Relaxed surfaces of SnGe (F-43m)

Miller indices refer to the conventional cell with roughly a = 6.2 Å. A slab's termination, or an adsorbate's site, needn't be the most stable one. Unless it was free, the lattice is the bulk crystal's, which may come from another functional.

A (100) slab with C added as an adsorbate (1 C, 12 Ge and 12 Sn atoms), relaxed in RPBE with the first 12 atoms held:
25
Lattice="8.8827 0 0 0 8.8827 0 0 0 22.1312" pbc="T T F"
Sn 2.227 1.923 5.729
Sn 6.668 1.923 5.729
Sn 2.211 7.934 6.484
Sn 6.653 7.934 6.484
Ge 4.433 6.62 7.321
Ge 8.874 6.62 7.321
Ge 0.006 2.201 7.395
Ge 4.447 2.201 7.395
Sn 0 0 9.03
Sn 4.441 0 9.03
Sn 0 4.441 9.03
Sn 4.441 4.441 9.03
Ge 2.204 4.558 10.511
Ge 6.677 4.554 10.527
Ge 2.219 0.008 10.69
Ge 6.669 0.005 10.693
Sn 6.802 2.344 12.177
Sn 2.149 2.361 12.157
Sn 2.119 6.621 12.267
Sn 6.78 6.624 12.276
C 0.006 6.17 12.946
Ge 4.48 3.511 13.007
Ge 0.02 4.521 13.722
Ge 4.451 5.878 13.858
Ge 0.045 2.115 14.08

A (100) slab with C added as an adsorbate (1 C, 12 Ge and 12 Sn atoms), relaxed in RPBE with the first 12 atoms held:
25
Lattice="8.8827 0 0 0 8.8827 0 0 0 22.1312" pbc="T T F"
Sn 2.227 1.923 5.729
Sn 6.668 1.923 5.729
Sn 2.211 7.934 6.484
Sn 6.653 7.934 6.484
Ge 4.433 6.62 7.321
Ge 8.874 6.62 7.321
Ge 0.006 2.201 7.395
Ge 4.447 2.201 7.395
Sn 0 0 9.03
Sn 4.441 0 9.03
Sn 0 4.441 9.03
Sn 4.441 4.441 9.03
Ge 2.204 4.503 10.529
Ge 6.679 4.501 10.525
Ge 2.225 8.88 10.707
Ge 6.656 8.878 10.707
Sn 2.063 2.345 12.202
Sn 6.793 2.344 12.195
Sn 2.374 6.588 12.219
Sn 6.512 6.584 12.217
Ge 4.428 3.492 12.981
C 0 4.338 13.621
Ge 0.001 6.182 13.663
Ge 4.442 5.852 13.884
Ge 8.866 2.528 14.182

A (100) slab with H added as an adsorbate (12 Ge, 1 H and 12 Sn atoms), relaxed in RPBE with the first 12 atoms held:
25
Lattice="8.8827 0 0 0 8.8827 0 0 0 22.1312" pbc="T T F"
Sn 2.227 1.923 5.729
Sn 6.668 1.923 5.729
Sn 2.211 7.934 6.484
Sn 6.653 7.934 6.484
Ge 4.433 6.62 7.321
Ge 8.874 6.62 7.321
Ge 0.006 2.201 7.395
Ge 4.447 2.201 7.395
Sn 0 0 9.03
Sn 4.441 0 9.03
Sn 0 4.441 9.03
Sn 4.441 4.441 9.03
Ge 6.689 4.492 10.543
Ge 2.188 4.488 10.55
Ge 2.229 8.8 10.705
Ge 6.656 8.804 10.706
Sn 6.54 2.274 12.15
Sn 2.368 2.264 12.153
Sn 2.438 6.56 12.3
Sn 6.45 6.559 12.296
Ge 0.017 3.303 12.933
Ge 0.003 5.768 13.193
Ge 4.453 3.277 13.587
Ge 4.446 5.853 14.088
H 4.441 2.511 14.963

A (100) slab (12 Ge and 12 Sn atoms), relaxed in RPBE with the first 12 atoms held:
24
Lattice="8.8827 0 0 0 8.8827 0 0 0 22.1312" pbc="T T F"
Sn 2.227 1.923 5.729
Sn 6.668 1.923 5.729
Sn 2.211 7.934 6.484
Sn 6.653 7.934 6.484
Ge 4.433 6.62 7.321
Ge 8.874 6.62 7.321
Ge 0.006 2.201 7.395
Ge 4.447 2.201 7.395
Sn 0 0 9.03
Sn 4.441 0 9.03
Sn 0 4.441 9.03
Sn 4.441 4.441 9.03
Ge 2.22 4.564 10.524
Ge 6.662 4.564 10.524
Ge 2.221 8.808 10.715
Ge 6.662 8.809 10.715
Sn 2.218 2.3 12.169
Sn 6.665 2.301 12.169
Sn 2.223 6.576 12.355
Sn 6.664 6.576 12.354
Ge 0.001 3.64 12.981
Ge 4.441 3.636 12.975
Ge 0.001 5.968 13.908
Ge 4.444 5.96 13.904
